Relaxed point defects in ScSmO3 (Ibca)

Each is one defect in a periodic cell, named by the atoms that it adds and removes. Nearby atoms may have rearranged, and its site needn't be the most stable one. Unless it was free, the lattice is the bulk crystal's, which may come from another functional.

One interstitial Sc atom (O48Sc17Sm16, charge +3), loosely relaxed in r2SCAN:
81
Lattice="-10.3075 0 0 0 -10.3645 0 0 0 10.5318" pbc="T T T"
Sm -5.174 -7.831 0.345
Sm -0.025 -2.62 0.339
O -3.559 -6.512 1.25
O -6.837 -9.098 1.314
O -8.72 -3.924 1.264
O -1.924 -1.428 1.277
O -1.054 -9.145 1.402
O -9.194 -6.753 1.386
O -4.052 -3.739 1.357
O -6.271 -1.583 1.354
O -3.978 -9.444 1.591
O -9.023 -1.185 1.637
O -6.373 -6.316 1.726
O -1.221 -4.176 1.659
Sc -2.58 -2.966 2.515
Sc -2.588 -10.36 2.634
Sc -9.876 -5.182 2.632
Sc -4.889 -5.185 2.63
Sc -7.688 -2.655 2.603
Sc -10.196 0 2.63
Sc -5.709 -0.002 2.629
Sc -7.69 -7.713 2.659
Sc -2.57 -7.394 2.748
O -6.373 -4.053 3.537
O -9.023 -9.178 3.624
O -1.217 -6.187 3.606
O -3.966 -0.94 3.666
O -6.27 -8.787 3.908
O -4.051 -6.625 3.905
O -9.193 -3.613 3.877
O -6.835 -1.271 3.949
O -1.039 -1.202 3.874
O -1.937 -8.928 3.997
O -8.719 -6.444 3.998
O -3.559 -3.858 4.013
Sm -0.025 -7.745 4.927
Sm -5.176 -2.539 4.919
Sm -7.677 -10.024 5.339
Sm -7.738 -4.853 5.28
Sm -2.622 -5.423 5.372
Sm -5.132 -7.768 5.644
Sm -10.274 -2.557 5.607
Sm -2.471 -0.285 5.585
O -6.777 -6.459 6.546
O -1.598 -3.845 6.529
O -3.526 -9.049 6.608
O -9.175 -8.805 6.605
O -1.128 -6.683 6.628
O -6.274 -3.63 6.616
O -4.013 -1.524 6.624
O -8.648 -1.285 6.555
O -6.337 -9.219 7.018
O -3.953 -6.291 7.023
O -9.112 -4.049 6.975
O -1.131 -1.171 7.13
Sc -7.724 -7.745 7.903
Sc -2.558 -7.71 7.878
Sc -5.562 -5.185 7.899
Sc -0.325 -5.183 7.898
Sc -2.557 -2.657 7.92
Sc -7.724 -2.622 7.891
Sc -9.842 -0.002 7.897
Sc -4.821 -0.001 7.897
O -1.131 -9.196 8.667
O -9.112 -6.318 8.822
O -3.954 -4.077 8.772
O -6.336 -1.148 8.776
O -8.649 -9.082 9.241
O -4.012 -8.845 9.173
O -6.275 -6.742 9.18
O -6.779 -3.909 9.247
O -1.128 -3.684 9.169
O -9.175 -1.563 9.189
O -3.525 -1.319 9.191
O -1.598 -6.52 9.268
Sm -5.136 -2.602 10.149
Sm -2.469 -10.08 10.213
Sm -10.278 -7.811 10.187
Sm -2.625 -4.945 10.423
Sm -7.736 -5.513 10.516
Sm -7.677 -0.346 10.453

One interstitial Sc atom (O48Sc17Sm16, charge +2, atomic moments summing to 0.5 μB), loosely relaxed in r2SCAN:
81
Lattice="-10.3075 0 0 0 -10.3645 0 0 0 10.5318" pbc="T T T"
Sm -0.01 -2.588 0.319
Sm -5.168 -7.856 0.352
O -3.559 -6.512 1.242
O -6.879 -9.091 1.295
O -8.697 -3.937 1.252
O -1.855 -1.327 1.332
O -9.203 -6.759 1.361
O -3.984 -3.691 1.384
O -6.309 -1.612 1.365
O -4.113 -9.607 1.495
O -1.355 -8.896 1.499
O -6.361 -6.308 1.709
O -1.174 -4.153 1.664
O -9.014 -1.258 1.753
Sc -10.299 -0.002 2.509
Sc -7.715 -7.723 2.639
Sc -9.845 -5.18 2.619
Sc -4.851 -5.179 2.617
Sc -2.458 -2.918 2.568
Sc -7.695 -2.676 2.614
Sc -5.767 -0.02 2.628
Sc -2.69 -10.3 2.659
Sc -2.458 -7.376 2.693
O -9.102 -9.204 3.554
O -1.174 -6.154 3.607
O -6.331 -4.071 3.561
O -1.17 -1.279 3.842
O -4.075 -0.777 3.786
O -6.326 -8.775 3.89
O -4.02 -6.614 3.886
O -9.188 -3.641 3.895
O -8.706 -6.46 3.994
O -3.498 -3.795 4.037
O -6.857 -1.304 3.975
O -1.958 -8.909 4.058
Sm -0.028 -7.756 4.924
Sm -5.158 -2.524 4.928
Sm -7.719 -10.028 5.298
Sm -7.713 -4.873 5.277
Sm -2.615 -5.421 5.361
Sm -5.122 -7.782 5.595
Sm -10.271 -2.572 5.613
Sm -2.466 -0.274 5.611
O -6.757 -6.477 6.529
O -1.586 -3.857 6.542
O -8.644 -1.292 6.547
O -3.547 -9.045 6.615
O -9.181 -8.814 6.584
O -1.122 -6.67 6.618
O -6.246 -3.643 6.613
O -3.993 -1.538 6.659
O -6.334 -9.247 6.97
O -3.957 -6.289 6.994
O -9.096 -4.06 6.969
O -1.121 -1.195 7.153
Sc -4.818 -10.354 7.914
Sc -7.707 -7.77 7.874
Sc -2.556 -7.709 7.887
Sc -5.541 -5.199 7.898
Sc -0.325 -5.192 7.903
Sc -2.559 -2.663 7.926
Sc -7.693 -2.62 7.897
Sc -9.831 -0.026 7.916
O -1.138 -9.159 8.586
O -9.102 -6.346 8.806
O -3.946 -4.088 8.801
O -6.324 -1.129 8.81
O -8.603 -9.103 9.186
O -3.976 -8.82 9.167
O -6.263 -6.764 9.17
O -6.749 -3.921 9.249
O -1.121 -3.681 9.18
O -9.102 -1.653 9.159
O -3.512 -1.324 9.22
O -1.581 -6.511 9.277
Sm -2.429 -10.086 10.21
Sm -10.259 -7.847 10.172
Sm -5.129 -2.588 10.183
Sm -2.599 -4.933 10.45
Sm -7.73 -5.522 10.496
Sm -7.738 -0.355 10.496

O in place of one Sm atom (O49Sc16Sm15, charge +1, atomic moments summing to 1.7 μB), loosely relaxed in r2SCAN:
80
Lattice="-10.3075 0 0 0 -10.3645 0 0 0 10.5318" pbc="T T T"
Sm -2.575 -10.072 -0.001
Sm -5.11 -7.768 0.335
Sm -10.147 -2.49 0.344
O -7.083 -9.111 0.967
O -3.512 -6.467 1.254
O -8.633 -3.902 1.287
O -4.061 -3.606 1.326
O -1.549 -1.255 1.272
O -1.188 -8.78 1.392
O -9.217 -6.71 1.376
O -6.318 -1.583 1.458
O -4.063 -9.309 1.664
O -6.368 -6.391 1.717
O -1.164 -4.017 1.697
O -9.169 -1.241 2.114
Sc -2.551 -7.726 2.647
Sc -4.768 -5.177 2.608
Sc -9.954 -5.145 2.614
Sc -2.546 -2.592 2.589
Sc -0.445 -10.321 2.686
Sc -7.839 -7.736 2.663
Sc -7.664 -2.628 2.661
Sc -5.511 -0.14 2.658
O -3.948 -1.135 3.545
O -9.139 -9.231 3.558
O -1.19 -6.312 3.564
O -6.312 -4.128 3.565
O -6.324 -8.855 3.767
O -4.024 -6.711 3.882
O -3.47 -3.902 3.933
O -9.196 -3.706 3.916
O -1.16 -1.537 3.898
O -1.65 -9.051 4.018
O -8.674 -6.514 4.009
O -6.731 -1.341 4.076
Sm -5.108 -2.65 4.935
Sm -0.001 -7.783 4.973
Sm -7.734 -10.083 5.265
Sm -2.582 -5.494 5.264
Sm -7.728 -4.889 5.264
Sm -2.575 -0.329 5.268
Sm -5.154 -7.774 5.557
Sm -0.046 -2.643 5.596
O -3.509 -9.053 6.513
O -6.789 -6.511 6.524
O -8.728 -1.342 6.455
O -1.135 -6.714 6.648
O -1.682 -3.906 6.596
O -6.267 -3.705 6.613
O -3.995 -1.538 6.631
O -9.14 -8.856 6.764
O -6.323 -9.229 6.962
O -3.964 -6.314 6.973
O -9.15 -4.129 6.962
O -1.207 -1.135 6.987
Sc -4.72 -10.328 7.851
Sc -7.623 -7.738 7.867
Sc -2.615 -7.72 7.878
Sc -0.387 -5.176 7.92
Sc -5.513 -5.143 7.917
Sc -7.787 -2.619 7.871
Sc -2.61 -2.593 7.94
Sc -9.951 -0.142 7.872
O -6.292 -1.24 8.426
O -9.094 -6.394 8.812
O -3.989 -4.018 8.831
O -1.076 -9.323 8.883
O -3.967 -8.784 9.142
O -9.143 -1.583 9.074
O -6.245 -6.713 9.156
O -6.828 -3.908 9.24
O -1.093 -3.607 9.204
O -1.648 -6.472 9.277
O -3.598 -1.258 9.262
O -8.369 -9.1 9.576
Sm -0.046 -7.768 10.198
Sm -5.316 -2.49 10.178
O -7.682 -9.905 10.501
Sm -7.732 -5.537 10.53
Sm -2.578 -4.797 10.53

O in place of one Sm atom (O49Sc16Sm15, charge -1), loosely relaxed in r2SCAN:
80
Lattice="-10.3075 0 0 0 -10.3645 0 0 0 10.5318" pbc="T T T"
O -7.72 -9.845 0.002
Sm -5.149 -7.803 0.325
Sm -10.145 -2.47 0.369
O -7.083 -9.009 1.029
O -3.518 -6.493 1.241
O -8.631 -3.907 1.278
O -4.05 -3.632 1.333
O -1.607 -1.275 1.268
O -1.164 -8.805 1.387
O -9.224 -6.7 1.377
O -6.257 -1.581 1.465
O -4.044 -9.303 1.671
O -6.361 -6.369 1.712
O -1.168 -4.026 1.701
O -9.214 -1.266 2.085
Sc -2.559 -7.757 2.627
Sc -4.785 -5.182 2.601
Sc -9.945 -5.142 2.619
Sc -2.56 -2.609 2.591
Sc -7.73 -2.529 2.606
Sc -5.522 -0.138 2.643
Sc -7.832 -7.76 2.661
Sc -0.386 -0.047 2.668
O -3.957 -1.128 3.543
O -9.138 -9.226 3.593
O -1.195 -6.313 3.554
O -6.308 -4.137 3.573
O -6.319 -8.835 3.78
O -4.018 -6.719 3.876
O -3.48 -3.91 3.947
O -9.212 -3.716 3.922
O -1.186 -1.571 3.916
O -1.657 -9.055 4.01
O -8.681 -6.507 4.006
O -6.753 -1.316 4.063
Sm -5.13 -2.641 4.915
Sm -0.009 -7.781 4.958
Sm -7.73 -10.055 5.268
Sm -2.572 -5.503 5.265
Sm -7.731 -4.876 5.264
Sm -2.579 -0.334 5.264
Sm -5.148 -7.785 5.575
Sm -0.026 -2.648 5.612
O -3.498 -9.056 6.519
O -6.782 -6.507 6.528
O -8.715 -1.319 6.462
O -1.674 -3.909 6.585
O -6.253 -3.713 6.605
O -3.968 -1.572 6.614
O -1.136 -6.719 6.657
O -9.142 -8.832 6.753
O -6.326 -9.223 6.94
O -3.959 -6.313 6.973
O -9.152 -4.138 6.957
O -1.196 -1.128 6.982
Sc -7.627 -7.76 7.876
Sc -2.596 -7.756 7.902
Sc -0.37 -5.181 7.931
Sc -5.516 -5.138 7.909
Sc -2.595 -2.607 7.939
Sc -7.734 -2.526 7.92
Sc -9.943 -0.137 7.882
Sc -4.77 -0.047 7.861
O -6.247 -1.268 8.444
O -9.1 -6.369 8.816
O -3.985 -4.027 8.826
O -1.106 -9.304 8.86
O -3.988 -8.805 9.144
O -9.203 -1.572 9.064
O -6.23 -6.696 9.152
O -6.831 -3.904 9.248
O -1.105 -3.631 9.199
O -1.639 -6.491 9.289
O -3.548 -1.272 9.262
O -8.357 -8.988 9.531
Sm -0.007 -7.802 10.203
Sm -5.312 -2.477 10.157
Sm -2.574 -10.058 10.53
Sm -7.73 -5.531 10.528
Sm -2.579 -4.811 10.53

O in place of one Sm atom (O49Sc16Sm15, charge -3), loosely relaxed in r2SCAN:
80
Lattice="-10.3075 0 0 0 -10.3645 0 0 0 10.5318" pbc="T T T"
Sm -2.644 -10.009 0.01
Sm -2.572 -4.817 -0.001
Sm -5.247 -7.787 0.361
Sm -10.188 -2.44 0.367
O -6.736 -2.13 1.061
O -5.608 -1.174 1.191
O -9.227 -6.699 1.349
O -3.55 -6.444 1.257
O -8.751 -3.914 1.296
O -4.047 -3.621 1.318
O -1.659 -1.236 1.256
O -6.785 -8.998 1.389
O -1.167 -8.789 1.36
O -6.373 -6.219 1.678
O -1.215 -3.986 1.706
O -3.945 -9.148 1.769
O -9.292 -1.247 2.092
Sc -7.788 -7.78 2.589
Sc -2.602 -7.721 2.609
Sc -9.975 -5.153 2.609
Sc -4.814 -5.126 2.587
Sc -2.617 -2.542 2.586
Sc -0.423 -10.359 2.658
Sc -5.553 -10.154 2.654
Sc -7.906 -2.579 2.703
O -1.242 -6.246 3.537
O -9.152 -9.197 3.552
O -6.367 -4.085 3.589
O -3.949 -1.023 3.587
O -4.067 -6.679 3.895
O -9.251 -3.689 3.933
O -1.194 -1.546 3.92
O -6.777 -1.22 3.861
O -1.668 -9.02 3.991
O -6.345 -8.708 3.972
O -8.724 -6.442 3.965
O -3.528 -3.85 3.959
Sm -5.183 -2.543 4.846
Sm -0.025 -7.731 4.895
Sm -7.759 -10.032 5.233
Sm -2.612 -5.473 5.264
Sm -7.747 -4.88 5.276
Sm -2.57 -0.29 5.271
Sm -0.03 -2.594 5.637
Sm -5.161 -7.744 5.665
O -8.67 -1.306 6.451
O -3.515 -9.05 6.551
O -9.185 -8.809 6.574
O -1.157 -6.705 6.635
O -6.812 -6.478 6.555
O -1.661 -3.891 6.555
O -6.223 -3.706 6.551
O -3.975 -1.559 6.579
O -9.163 -4.112 6.942
O -6.361 -9.235 6.952
O -3.955 -6.284 6.994
O -1.195 -1.114 6.989
Sc -7.745 -7.844 7.934
Sc -2.587 -7.767 7.935
Sc -5.569 -5.175 7.868
Sc -0.39 -5.174 7.922
Sc -7.758 -2.519 7.909
Sc -2.544 -2.549 7.885
Sc -4.779 -0.025 7.854
Sc -9.846 -0.003 7.966
O -6.239 -1.28 8.392
O -1.228 -9.267 8.821
O -9.14 -6.289 8.816
O -3.945 -4.071 8.774
O -9.23 -1.621 9.038
O -6.841 -3.951 9.142
O -8.709 -9.092 9.168
O -4.052 -8.787 9.163
O -6.317 -6.724 9.165
O -1.104 -3.625 9.188
O -3.481 -1.237 9.188
O -1.637 -6.483 9.278
Sm -5.216 -2.559 9.979
Sm -10.255 -7.843 10.153
Sm -7.765 -5.459 10.516

O in place of one Sm atom (O49Sc16Sm15, charge -5), loosely relaxed in r2SCAN:
80
Lattice="-10.3075 0 0 0 -10.3645 0 0 0 10.5318" pbc="T T T"
Sm -7.729 -5.225 0
Sm -5.228 -7.762 0.347
Sm -10.088 -2.523 0.47
O -3.512 -6.441 1.262
O -4.072 -3.614 1.302
O -1.582 -1.228 1.282
O -6.727 -9.01 1.365
O -1.137 -8.775 1.368
O -9.124 -6.754 1.356
O -5.896 -1.417 1.414
O -6.317 -6.162 1.62
O -3.911 -9.18 1.711
O -8.791 -4.05 1.692
O -1.242 -4.009 1.73
O -9.169 -1.217 2.084
Sc -7.502 -2.392 2.2
Sc -5.529 -10.243 2.575
Sc -7.762 -7.795 2.574
Sc -2.585 -7.751 2.609
Sc -4.788 -5.119 2.574
Sc -2.546 -2.538 2.595
Sc -10.004 -5.212 2.723
Sc -0.359 -0.019 2.661
O -6.389 -3.978 3.416
O -1.293 -6.35 3.541
O -3.873 -1.043 3.524
O -9.116 -9.205 3.553
O -4.064 -6.658 3.907
O -3.479 -3.846 3.918
O -1.123 -1.528 3.948
O -6.801 -1.223 3.907
O -1.637 -9.047 3.999
O -6.283 -8.768 3.97
O -8.597 -6.501 4.005
O -9.672 -4.056 4.301
Sm -5.159 -2.533 4.768
Sm -10.293 -7.729 4.895
Sm -7.728 -10.045 5.266
Sm -2.572 -5.431 5.264
Sm -7.731 -4.814 5.265
Sm -2.577 -0.294 5.266
Sm -5.168 -7.73 5.635
Sm -10.303 -2.534 5.765
O -5.8 -4.043 6.239
O -3.516 -9.045 6.531
O -6.86 -6.498 6.525
O -9.175 -8.767 6.559
O -1.087 -6.657 6.624
O -1.674 -3.846 6.615
O -4.03 -1.527 6.583
O -8.661 -1.222 6.624
O -6.345 -9.204 6.978
O -3.86 -6.345 6.984
O -1.281 -1.043 7.004
O -9.069 -3.976 7.12
Sc -5.459 -5.212 7.806
Sc -2.567 -7.747 7.919
Sc -2.609 -2.538 7.935
Sc -4.796 -0.018 7.868
Sc -9.932 -10.243 7.953
Sc -7.701 -7.793 7.957
Sc -0.363 -5.118 7.956
Sc -7.96 -2.392 8.334
O -6.293 -1.217 8.447
O -1.243 -9.178 8.814
O -6.664 -4.052 8.846
O -3.91 -4.008 8.799
O -9.142 -6.161 8.91
O -9.568 -1.414 9.116
O -8.734 -9.009 9.164
O -4.016 -8.774 9.16
O -6.339 -6.757 9.175
O -1.08 -3.616 9.231
O -3.572 -1.228 9.248
O -1.642 -6.439 9.268
Sm -5.372 -2.523 10.058
Sm -10.233 -7.762 10.18
Sm -2.576 -10.022 10.529
Sm -2.578 -4.779 10.53
O -7.734 -2.737 10.529

O in place of one Sm atom (O49Sc16Sm15, charge +2, atomic moments summing to 0.8 μB), loosely relaxed in r2SCAN:
80
Lattice="-10.3075 0 0 0 -10.3645 0 0 0 10.5318" pbc="T T T"
Sm -2.578 -10.075 0
Sm -2.575 -4.772 0
Sm -5.075 -7.741 0.34
Sm -10.153 -2.501 0.333
O -7.093 -9.151 0.952
O -3.502 -6.446 1.259
O -8.633 -3.892 1.291
O -4.074 -3.593 1.317
O -1.531 -1.249 1.271
O -1.199 -8.769 1.394
O -9.212 -6.715 1.375
O -6.324 -1.574 1.468
O -4.082 -9.315 1.646
O -6.373 -6.404 1.711
O -1.169 -4.011 1.712
O -9.175 -1.245 2.194
Sc -4.763 -5.176 2.61
Sc -9.957 -5.144 2.613
Sc -2.551 -2.588 2.597
Sc -0.479 -10.292 2.703
Sc -7.846 -7.713 2.686
Sc -2.548 -7.715 2.651
Sc -7.619 -2.664 2.681
Sc -5.498 -0.156 2.675
O -9.149 -9.227 3.549
O -1.186 -6.315 3.571
O -6.312 -4.131 3.558
O -3.939 -1.144 3.556
O -6.336 -8.864 3.76
O -4.025 -6.712 3.875
O -3.467 -3.912 3.928
O -9.189 -3.709 3.915
O -1.167 -1.533 3.901
O -1.649 -9.053 4.014
O -8.681 -6.513 4.023
O -6.716 -1.348 4.09
Sm -5.098 -2.66 4.948
Sm -0.004 -7.788 4.989
Sm -7.736 -10.088 5.264
Sm -2.581 -5.498 5.263
Sm -7.728 -4.88 5.263
Sm -2.573 -0.33 5.266
Sm -5.153 -7.785 5.542
Sm -0.058 -2.651 5.582
O -8.743 -1.351 6.442
O -3.508 -9.054 6.515
O -6.789 -6.519 6.504
O -1.684 -3.916 6.6
O -6.273 -3.712 6.617
O -3.987 -1.535 6.629
O -1.135 -6.712 6.657
O -9.129 -8.864 6.772
O -6.315 -9.23 6.979
O -3.971 -6.317 6.963
O -9.15 -4.131 6.969
O -1.215 -1.143 6.979
Sc -4.674 -10.294 7.832
Sc -7.623 -7.715 7.844
Sc -2.616 -7.707 7.874
Sc -0.393 -5.174 7.923
Sc -5.507 -5.145 7.917
Sc -7.845 -2.666 7.852
Sc -2.603 -2.591 7.931
Sc -9.963 -0.158 7.857
O -6.283 -1.248 8.32
O -9.089 -6.406 8.817
O -3.988 -4.014 8.818
O -1.055 -9.33 8.903
O -3.954 -8.769 9.14
O -9.133 -1.573 9.066
O -6.252 -6.72 9.158
O -6.826 -3.893 9.241
O -1.084 -3.592 9.212
O -1.657 -6.449 9.271
O -3.623 -1.251 9.259
O -8.367 -9.137 9.601
Sm -0.077 -7.736 10.198
Sm -5.309 -2.498 10.196
O -7.666 -9.904 10.491
Sm -7.735 -5.525 10.531

O in place of one Sm atom (O49Sc16Sm15, charge -2, atomic moments summing to 0.9 μB), loosely relaxed in r2SCAN:
80
Lattice="-10.3075 0 0 0 -10.3645 0 0 0 10.5318" pbc="T T T"
Sm -2.62 -10.009 0.006
Sm -5.239 -7.792 0.359
Sm -10.195 -2.449 0.352
O -6.756 -2.032 1.058
O -5.77 -1.101 1.135
O -3.568 -6.424 1.263
O -8.725 -3.904 1.313
O -4.092 -3.574 1.3
O -1.647 -1.239 1.254
O -6.751 -9.06 1.41
O -1.162 -8.784 1.365
O -9.213 -6.71 1.35
O -6.388 -6.254 1.689
O -1.217 -3.999 1.706
O -3.943 -9.152 1.771
O -9.267 -1.246 2.07
Sc -7.796 -7.78 2.599
Sc -2.595 -7.715 2.607
Sc -9.979 -5.176 2.606
Sc -4.824 -5.14 2.59
Sc -2.595 -2.546 2.584
Sc -0.422 -10.347 2.658
Sc -5.528 -10.101 2.742
Sc -7.972 -2.602 2.773
O -9.148 -9.204 3.547
O -1.239 -6.253 3.541
O -3.966 -1.033 3.542
O -6.402 -4.054 3.552
O -6.774 -1.211 3.844
O -4.071 -6.678 3.898
O -3.54 -3.856 3.938
O -1.19 -1.548 3.918
O -1.668 -9.021 3.988
O -6.331 -8.699 3.986
O -8.718 -6.454 3.965
O -9.277 -3.704 3.953
Sm -5.185 -2.553 4.837
Sm -0.02 -7.744 4.902
Sm -7.762 -10.023 5.246
Sm -2.618 -5.465 5.261
Sm -7.746 -4.897 5.285
Sm -2.569 -0.297 5.267
Sm -5.15 -7.738 5.68
Sm -0.036 -2.591 5.658
O -8.659 -1.31 6.447
O -3.505 -9.052 6.547
O -6.223 -3.71 6.543
O -9.182 -8.812 6.584
O -1.156 -6.703 6.63
O -6.802 -6.479 6.559
O -1.663 -3.891 6.555
O -3.98 -1.558 6.567
O -9.155 -4.113 6.946
O -6.349 -9.24 6.953
O -3.95 -6.285 7.002
O -1.195 -1.108 6.988
Sc -7.737 -7.846 7.931
Sc -2.575 -7.766 7.93
Sc -5.57 -5.196 7.859
Sc -0.388 -5.18 7.923
Sc -7.757 -2.527 7.899
Sc -2.53 -2.547 7.878
Sc -4.772 -0.016 7.851
Sc -9.835 -0.002 7.969
O -6.241 -1.275 8.418
O -1.212 -9.269 8.821
O -9.135 -6.296 8.818
O -3.944 -4.068 8.755
O -9.212 -1.631 9.042
O -6.824 -3.95 9.147
O -8.696 -9.093 9.178
O -4.044 -8.793 9.164
O -6.314 -6.727 9.17
O -1.109 -3.626 9.183
O -3.484 -1.242 9.191
O -1.639 -6.479 9.28
Sm -5.182 -2.588 9.918
Sm -10.257 -7.843 10.154
Sm -7.763 -5.463 10.513
Sm -2.572 -4.815 10.528

O in place of one Sm atom (O49Sc16Sm15, charge -4, atomic moments summing to 0.9 μB), loosely relaxed in r2SCAN:
80
Lattice="-10.3075 0 0 0 -10.3645 0 0 0 10.5318" pbc="T T T"
Sm -7.743 -5.318 0.01
Sm -2.58 -4.781 0.005
Sm -5.22 -7.775 0.356
Sm -10.119 -2.528 0.45
O -3.517 -6.445 1.261
O -4.074 -3.604 1.311
O -1.578 -1.235 1.266
O -6.732 -9.027 1.36
O -1.128 -8.779 1.369
O -9.124 -6.731 1.352
O -6.052 -1.494 1.455
O -8.758 -3.999 1.633
O -3.922 -9.205 1.709
O -6.325 -6.198 1.66
O -1.228 -4.003 1.722
O -9.153 -1.228 2.043
Sc -7.544 -2.43 2.421
Sc -5.551 -10.268 2.565
Sc -7.739 -7.787 2.573
Sc -2.574 -7.748 2.606
Sc -4.781 -5.13 2.585
Sc -2.553 -2.538 2.591
Sc -9.968 -5.181 2.714
Sc -0.342 -0.015 2.652
O -1.264 -6.321 3.533
O -6.368 -4.015 3.48
O -3.902 -1.054 3.518
O -9.109 -9.211 3.554
O -4.05 -6.666 3.902
O -3.471 -3.852 3.926
O -1.133 -1.517 3.929
O -1.638 -9.038 3.99
O -6.271 -8.796 3.955
O -8.607 -6.487 4.001
O -6.817 -1.27 3.995
O -9.541 -3.938 4.212
Sm -5.131 -2.554 4.821
Sm -10.291 -7.73 4.885
Sm -7.731 -10.022 5.276
Sm -2.57 -5.447 5.259
Sm -7.727 -4.819 5.295
Sm -2.583 -0.283 5.255
Sm -5.161 -7.741 5.626
Sm -0.016 -2.535 5.728
O -5.869 -3.976 6.34
O -3.507 -9.032 6.531
O -6.824 -6.496 6.541
O -9.163 -8.738 6.571
O -1.091 -6.656 6.621
O -1.68 -3.847 6.602
O -4.02 -1.515 6.599
O -8.705 -1.199 6.594
O -6.343 -9.201 6.98
O -3.882 -6.322 6.989
O -1.281 -1.041 7.004
O -9.088 -3.968 7.096
Sc -5.438 -5.226 7.823
Sc -2.563 -7.747 7.923
Sc -2.603 -2.53 7.932
Sc -4.799 -0.002 7.873
Sc -9.935 -10.231 7.95
Sc -7.709 -7.797 7.952
Sc -0.373 -5.12 7.952
Sc -7.973 -2.352 8.206
O -6.299 -1.199 8.467
O -1.24 -9.169 8.809
O -3.935 -4.004 8.821
O -9.137 -6.176 8.887
O -6.694 -3.987 8.872
O -9.522 -1.403 9.116
O -8.733 -9.004 9.171
O -4.016 -8.77 9.16
O -6.319 -6.715 9.186
O -1.093 -3.605 9.221
O -1.639 -6.432 9.266
O -3.572 -1.224 9.261
Sm -5.34 -2.49 10.077
Sm -10.24 -7.761 10.181
O -7.713 -2.965 10.302
Sm -2.566 -10.012 10.528

O in place of one Sc atom (O49Sc15Sm16, charge +1, atomic moments summing to 1.7 μB), loosely relaxed in r2SCAN:
80
Lattice="-10.3075 0 0 0 -10.3645 0 0 0 10.5318" pbc="T T T"
Sm -2.531 -10.065 0.077
Sm -0.089 -2.688 0.296
Sm -5.19 -7.82 0.354
O -1.923 -1.664 0.998
O -1.397 -8.478 1.216
O -6.818 -9.126 1.311
O -3.654 -6.448 1.266
O -8.676 -3.854 1.292
O -4.14 -3.694 1.336
O -9.138 -6.715 1.359
O -6.399 -1.589 1.367
O -4.013 -9.304 1.723
O -6.382 -6.311 1.718
O -1.245 -4.209 1.783
O -9.356 -1.204 2.046
Sc -2.805 -2.705 2.474
Sc -2.665 -7.783 2.576
Sc -4.836 -5.255 2.629
Sc -9.81 -5.188 2.632
Sc -5.554 -0.021 2.634
Sc -7.702 -7.782 2.665
Sc -7.616 -2.732 2.735
O -0.025 -0.514 2.752
O -1.202 -6.165 3.424
O -3.877 -1.17 3.51
O -6.361 -4.09 3.591
O -8.879 -9.106 3.68
O -0.662 -1.284 3.686
O -6.162 -8.885 3.926
O -4.131 -6.633 3.93
O -9.146 -3.628 3.945
O -8.68 -6.404 3.97
O -3.507 -3.902 3.982
O -6.753 -1.332 4.011
O -1.962 -8.669 4.254
Sm -10.288 -7.8 4.847
Sm -5.097 -2.603 4.937
Sm -2.55 -0.21 5.2
Sm -7.671 -10.065 5.312
Sm -2.583 -5.525 5.269
Sm -7.722 -4.88 5.325
Sm -5.109 -7.782 5.654
Sm -10.251 -2.611 5.687
O -1.647 -3.859 6.513
O -3.525 -9.133 6.597
O -9.192 -8.818 6.616
O -1.071 -6.689 6.6
O -6.752 -6.47 6.557
O -3.982 -1.498 6.574
O -8.657 -1.291 6.614
O -6.271 -3.621 6.659
O -1.174 -1.057 6.867
O -6.343 -9.214 7.036
O -3.922 -6.313 7.025
O -9.106 -4.025 7.012
Sc -9.936 -10.319 7.891
Sc -4.724 -10.33 7.908
Sc -7.716 -7.763 7.9
Sc -2.546 -7.814 7.92
Sc -5.516 -5.191 7.907
Sc -0.385 -5.22 7.887
Sc -7.702 -2.595 7.913
Sc -2.602 -2.544 7.852
O -1.167 -9.265 8.813
O -9.102 -6.264 8.798
O -3.959 -4.028 8.782
O -6.391 -1.074 8.836
O -8.643 -9.064 9.245
O -3.972 -8.818 9.199
O -6.272 -6.711 9.17
O -1.625 -6.466 9.209
O -1.146 -3.683 9.153
O -3.551 -1.235 9.165
O -6.77 -3.87 9.264
O -9.258 -1.511 9.262
Sm -5.143 -2.543 10.138
Sm 0.001 -7.748 10.187
Sm -7.72 -5.489 10.524
Sm -2.646 -4.933 10.471
Sm -7.735 -0.314 10.489
